Relaxed crystal structures

HfCd8Sn3Ge4P16 (I-4), relaxed in r2SCANh:
{"group": "I-4", "cell": {"a": 8.243, "c": 22.448}, "sites": [["Hf", "2a", 0, 0, 0], ["Cd", "4e", 0, 0, 0.2483], ["Cd", "4f", 0, 0.5, 0.0007], ["Cd", "8g", 0.2451, 0.2486, 0.1238], ["Sn", "2b", 0, 0, 0.5], ["Sn", "2c", 0, 0.5, 0.25], ["Sn", "2d", 0, 0.5, 0.75], ["Ge", "8g", 0.2452, 0.2454, 0.3739], ["P", "8g", 0.0135, 0.2512, 0.3146], ["P", "8g", 0.0152, 0.7535, 0.5654], ["P", "8g", 0.0197, 0.2547, 0.816], ["P", "8g", 0.0272, 0.7559, 0.0652]]}

Cd8Sn4Ge4BiP15 (P1), relaxed in r2SCANh:
{"group": "P1", "cell": {"a": 8.329, "b": 12.711, "c": 8.318, "alpha": 70.9, "beta": 89.69, "gamma": 108.78}, "sites": [["Cd", "1a", 0, 0, 0], ["Cd", "1a", 0.8723, 0.296, 0.5644], ["Cd", "1a", 0.2685, 0.5226, 0.1993], ["Cd", "1a", 0.1464, 0.7789, 0.82], ["Cd", "1a", 0.5133, 0.0254, 0.4507], ["Cd", "1a", 0.3908, 0.2754, 0.0778], ["Cd", "1a", 0.7733, 0.5341, 0.7002], ["Cd", "1a", 0.6331, 0.7671, 0.3285], ["Sn", "1a", 0.0061, 0.017, 0.4481], ["Sn", "1a", 0.2688, 0.5239, 0.7045], ["Sn", "1a", 0.5164, 0.0279, -0.0488], ["Sn", "1a", 0.771, 0.5313, 0.1911], ["Ge", "1a", 0.4085, 0.2855, 0.5744], ["Ge", "1a", 0.6385, 0.7763, 0.8219], ["Ge", "1a", 0.8892, 0.2748, 0.0758], ["Ge", "1a", 0.1456, 0.7706, 0.3277], ["Bi", "1a", 0.0812, 0.1554, 0.6571], ["P", "1a", 0.9563, 0.3999, 0.7877], ["P", "1a", 0.063, 0.1563, 0.1414], ["P", "1a", 0.4595, 0.4003, 0.7514], ["P", "1a", 0.3499, 0.656, 0.8819], ["P", "1a", 0.2087, 0.89, 0.0383], ["P", "1a", 0.31, 0.6479, 0.3927], ["P", "1a", 0.685, 0.8894, 0.0014], ["P", "1a", 0.5996, 0.1568, 0.1327], ["P", "1a", 0.4641, 0.3982, 0.2819], ["P", "1a", 0.564, 0.1571, 0.6381], ["P", "1a", 0.9488, 0.3994, 0.2396], ["P", "1a", 0.8538, 0.6567, 0.3784], ["P", "1a", 0.6947, 0.8898, 0.5295], ["P", "1a", 0.8192, 0.6652, 0.8836], ["P", "1a", 0.1963, 0.8928, 0.4924]]}

HfCd8Sn4Ge3P16 (I-4), relaxed in r2SCANh:
{"group": "I-4", "cell": {"a": 8.282, "c": 22.584}, "sites": [["Hf", "2a", 0, 0, 0], ["Cd", "4e", 0, 0, 0.2446], ["Cd", "4f", 0, 0.5, 0.0001], ["Cd", "8g", 0.2466, 0.2501, 0.3742], ["Sn", "8g", 0.2418, 0.7574, 0.3725], ["Ge", "2b", 0, 0, 0.5], ["Ge", "2c", 0, 0.5, 0.25], ["Ge", "2d", 0, 0.5, 0.75], ["P", "8g", 0.0002, 0.2628, 0.3062], ["P", "8g", 0.0013, 0.2313, 0.5595], ["P", "8g", 0.0048, 0.7282, 0.8111], ["P", "8g", 0.011, 0.2436, 0.0643]]}

VCd8GaSn4Ge2P16 (I-4), no spin, relaxed in r2SCANh:
{"group": "I-4", "cell": {"a": 8.255, "c": 22.326}, "sites": [["V", "2a", 0, 0, 0], ["Cd", "4e", 0, 0, 0.2524], ["Cd", "4f", 0, 0.5, 0.0021], ["Cd", "8g", 0.2477, 0.2496, 0.3752], ["Sn", "8g", 0.2479, 0.757, 0.374], ["Ge", "2b", 0, 0, 0.5], ["Ga", "2c", 0, 0.5, 0.25], ["Ge", "2d", 0, 0.5, 0.75], ["P", "8g", -0.0028, 0.2667, 0.3105], ["P", "8g", 0.0015, 0.2348, 0.5577], ["P", "8g", 0.0024, 0.733, 0.8097], ["P", "8g", 0.0104, 0.2234, 0.0587]]}

NbCd8GaSn4Ge2P16 (I-4), no spin, relaxed in r2SCANh:
{"group": "I-4", "cell": {"a": 8.276, "c": 22.497}, "sites": [["Nb", "2a", 0, 0, 0], ["Cd", "4e", 0, 0, 0.25], ["Cd", "4f", 0, 0.5, 0.0011], ["Cd", "8g", 0.2465, 0.247, 0.374], ["Sn", "8g", 0.2439, 0.7606, 0.3725], ["Ge", "2b", 0, 0, 0.5], ["Ga", "2c", 0, 0.5, 0.25], ["Ge", "2d", 0, 0.5, 0.75], ["P", "8g", -0.0014, 0.2643, 0.3087], ["P", "8g", 0.0013, 0.2339, 0.558], ["P", "8g", 0.0037, 0.7311, 0.8102], ["P", "8g", 0.0116, 0.2334, 0.0621]]}

TaCd8GaSn4Ge2P16 (I-4), no spin, relaxed in r2SCANh:
{"group": "I-4", "cell": {"a": 8.277, "c": 22.487}, "sites": [["Ta", "2a", 0, 0, 0], ["Cd", "4e", 0, 0, 0.2502], ["Cd", "4f", 0, 0.5, 0.0009], ["Cd", "8g", 0.2465, 0.2471, 0.3741], ["Sn", "8g", 0.2441, 0.7606, 0.3725], ["Ge", "2b", 0, 0, 0.5], ["Ga", "2c", 0, 0.5, 0.25], ["Ge", "2d", 0, 0.5, 0.75], ["P", "8g", -0.0015, 0.2646, 0.3088], ["P", "8g", 0.0013, 0.2338, 0.558], ["P", "8g", 0.0036, 0.7313, 0.8101], ["P", "8g", 0.0117, 0.2331, 0.0619]]}

Cd8Sn4Ge4SbP15 (P1), relaxed in r2SCANh:
{"group": "P1", "cell": {"a": 8.314, "b": 12.693, "c": 8.307, "alpha": 70.83, "beta": 89.82, "gamma": 108.84}, "sites": [["Cd", "1a", 0, 0, 0], ["Cd", "1a", 0.8743, 0.2812, 0.5871], ["Cd", "1a", 0.2632, 0.5145, 0.217], ["Cd", "1a", 0.1413, 0.7698, 0.8394], ["Cd", "1a", 0.5098, 0.0174, 0.4679], ["Cd", "1a", 0.3867, 0.2667, 0.0952], ["Cd", "1a", 0.7677, 0.5241, 0.7177], ["Cd", "1a", 0.6303, 0.76, 0.3455], ["Sn", "1a", 0.003, 0.0086, 0.4623], ["Sn", "1a", 0.2637, 0.5158, 0.721], ["Sn", "1a", 0.512, 0.0184, -0.0311], ["Sn", "1a", 0.7665, 0.5216, 0.2107], ["Ge", "1a", 0.4041, 0.2759, 0.5919], ["Ge", "1a", 0.635, 0.7677, 0.8408], ["Ge", "1a", 0.8855, 0.2668, 0.0934], ["Ge", "1a", 0.1404, 0.7632, 0.3441], ["Sb", "1a", 0.0851, 0.1469, 0.6625], ["P", "1a", 0.9514, 0.3907, 0.8047], ["P", "1a", 0.059, 0.1481, 0.1563], ["P", "1a", 0.4529, 0.3908, 0.7684], ["P", "1a", 0.3459, 0.6476, 0.8992], ["P", "1a", 0.2029, 0.8831, 0.0547], ["P", "1a", 0.3063, 0.6411, 0.4089], ["P", "1a", 0.6835, 0.8817, 0.0188], ["P", "1a", 0.5957, 0.1482, 0.1497], ["P", "1a", 0.4585, 0.3893, 0.2996], ["P", "1a", 0.5612, 0.1484, 0.656], ["P", "1a", 0.944, 0.3893, 0.2602], ["P", "1a", 0.8488, 0.6482, 0.3965], ["P", "1a", 0.6917, 0.8821, 0.5481], ["P", "1a", 0.814, 0.6548, 0.9022], ["P", "1a", 0.1926, 0.8842, 0.511]]}

TiCd8Sn4Ge3P16 (I-4), relaxed in r2SCANh:
{"group": "I-4", "cell": {"a": 8.267, "c": 22.421}, "sites": [["Ti", "2a", 0, 0, 0], ["Cd", "4e", 0, 0, 0.247], ["Cd", "4f", 0, 0.5, 0.0006], ["Cd", "8g", 0.2479, 0.2517, 0.1249], ["Sn", "8g", 0.245, 0.2456, 0.3738], ["Ge", "2b", 0, 0, 0.5], ["Ge", "2c", 0, 0.5, 0.25], ["Ge", "2d", 0, 0.5, 0.75], ["P", "8g", 0.0007, 0.2651, 0.3078], ["P", "8g", 0.0013, 0.7682, 0.5594], ["P", "8g", 0.0041, 0.27, 0.8106], ["P", "8g", 0.0101, 0.7652, 0.061]]}

Cd8Sn4Ge3SiP16 (I-4), relaxed in r2SCANh:
{"group": "I-4", "cell": {"a": 8.248, "c": 22.246}, "sites": [["Cd", "4e", 0, 0, 0.2501], ["Cd", "4f", 0, 0.5, 0.0013], ["Cd", "8g", 0.2477, 0.2505, 0.6258], ["Sn", "8g", 0.2481, 0.2509, 0.8744], ["Ge", "2a", 0, 0, 0], ["Ge", "2b", 0, 0, 0.5], ["Ge", "2c", 0, 0.5, 0.25], ["Si", "2d", 0, 0.5, 0.75], ["P", "8g", 0.0025, 0.2329, 0.9407], ["P", "8g", 0.0029, 0.7321, 0.1905], ["P", "8g", 0.0038, 0.2307, 0.4395], ["P", "8g", 0.0042, 0.726, 0.6925]]}

Cd8Sn4Ge4AsP15 (P1), relaxed in r2SCANh:
{"group": "P1", "cell": {"a": 8.275, "b": 12.641, "c": 8.271, "alpha": 70.88, "beta": 89.93, "gamma": 109}, "sites": [["Cd", "1a", 0, 0, 0], ["Cd", "1a", 0.8735, 0.2611, 0.6105], ["Cd", "1a", 0.2545, 0.5053, 0.2376], ["Cd", "1a", 0.1304, 0.7569, 0.8615], ["Cd", "1a", 0.503, 0.0059, 0.4878], ["Cd", "1a", 0.379, 0.2561, 0.1137], ["Cd", "1a", 0.756, 0.5083, 0.7378], ["Cd", "1a", 0.6268, 0.7539, 0.3635], ["Sn", "1a", 0.001, 0.0037, 0.4867], ["Sn", "1a", 0.2546, 0.5056, 0.7388], ["Sn", "1a", 0.504, 0.0065, -0.0118], ["Sn", "1a", 0.7553, 0.5076, 0.2354], ["Ge", "1a", 0.3843, 0.2589, 0.6127], ["Ge", "1a", 0.6282, 0.7563, 0.8619], ["Ge", "1a", 0.8784, 0.2559, 0.113], ["Ge", "1a", 0.1299, 0.7548, 0.3634], ["As", "1a", 0.0832, 0.1368, 0.6744], ["P", "1a", 0.9426, 0.3766, 0.8225], ["P", "1a", 0.0514, 0.1372, 0.1764], ["P", "1a", 0.4384, 0.3767, 0.7862], ["P", "1a", 0.3376, 0.6367, 0.9191], ["P", "1a", 0.1931, 0.874, 0.0725], ["P", "1a", 0.3003, 0.6347, 0.4269], ["P", "1a", 0.6819, 0.8738, 0.0361], ["P", "1a", 0.5876, 0.137, 0.1693], ["P", "1a", 0.4447, 0.3762, 0.321], ["P", "1a", 0.5511, 0.1367, 0.6759], ["P", "1a", 0.9355, 0.3764, 0.2831], ["P", "1a", 0.8385, 0.637, 0.4182], ["P", "1a", 0.6893, 0.874, 0.5702], ["P", "1a", 0.8028, 0.6392, 0.9246], ["P", "1a", 0.1847, 0.8747, 0.5337]]}

ZrCd8Sn3Ge4P16 (I-4), relaxed in r2SCANh:
{"group": "I-4", "cell": {"a": 8.245, "c": 22.47}, "sites": [["Zr", "2a", 0, 0, 0], ["Cd", "4e", 0, 0, 0.2477], ["Cd", "4f", 0, 0.5, 0.0007], ["Cd", "8g", 0.2456, 0.2489, 0.1241], ["Sn", "2b", 0, 0, 0.5], ["Sn", "2c", 0, 0.5, 0.25], ["Sn", "2d", 0, 0.5, 0.75], ["Ge", "8g", 0.2443, 0.2449, 0.3737], ["P", "8g", 0.0132, 0.2504, 0.3141], ["P", "8g", 0.0151, 0.7535, 0.5654], ["P", "8g", 0.02, 0.2551, 0.8161], ["P", "8g", 0.0272, 0.7543, 0.066]]}

CdGeP2 (I-42d), no spin, relaxed in r2SCANh:
{"group": "I-42d", "cell": {"a": 5.753, "c": 10.784}, "sites": [["Cd", "4a", 0, 0, 0], ["Ge", "4b", 0, 0, 0.5], ["P", "8d", 0.2841, 0.25, 0.125]]}

Cd8Ge7SiP16 (I-4), no spin, relaxed in r2SCANh:
{"group": "I-4", "cell": {"a": 8.131, "c": 21.455}, "sites": [["Cd", "4e", 0, 0, 0.2502], ["Cd", "4f", 0, 0.5, 0.0014], ["Cd", "8g", 0.2478, 0.2506, 0.6259], ["Ge", "8g", 0.2481, 0.2509, 0.8744], ["Ge", "2a", 0, 0, 0], ["Ge", "2b", 0, 0, 0.5], ["Ge", "2c", 0, 0.5, 0.25], ["Si", "2d", 0, 0.5, 0.75], ["P", "8g", 0.0162, 0.234, 0.9377], ["P", "8g", 0.0166, 0.7332, 0.1875], ["P", "8g", 0.0175, 0.2317, 0.4365], ["P", "8g", 0.0178, 0.7271, 0.6897]]}
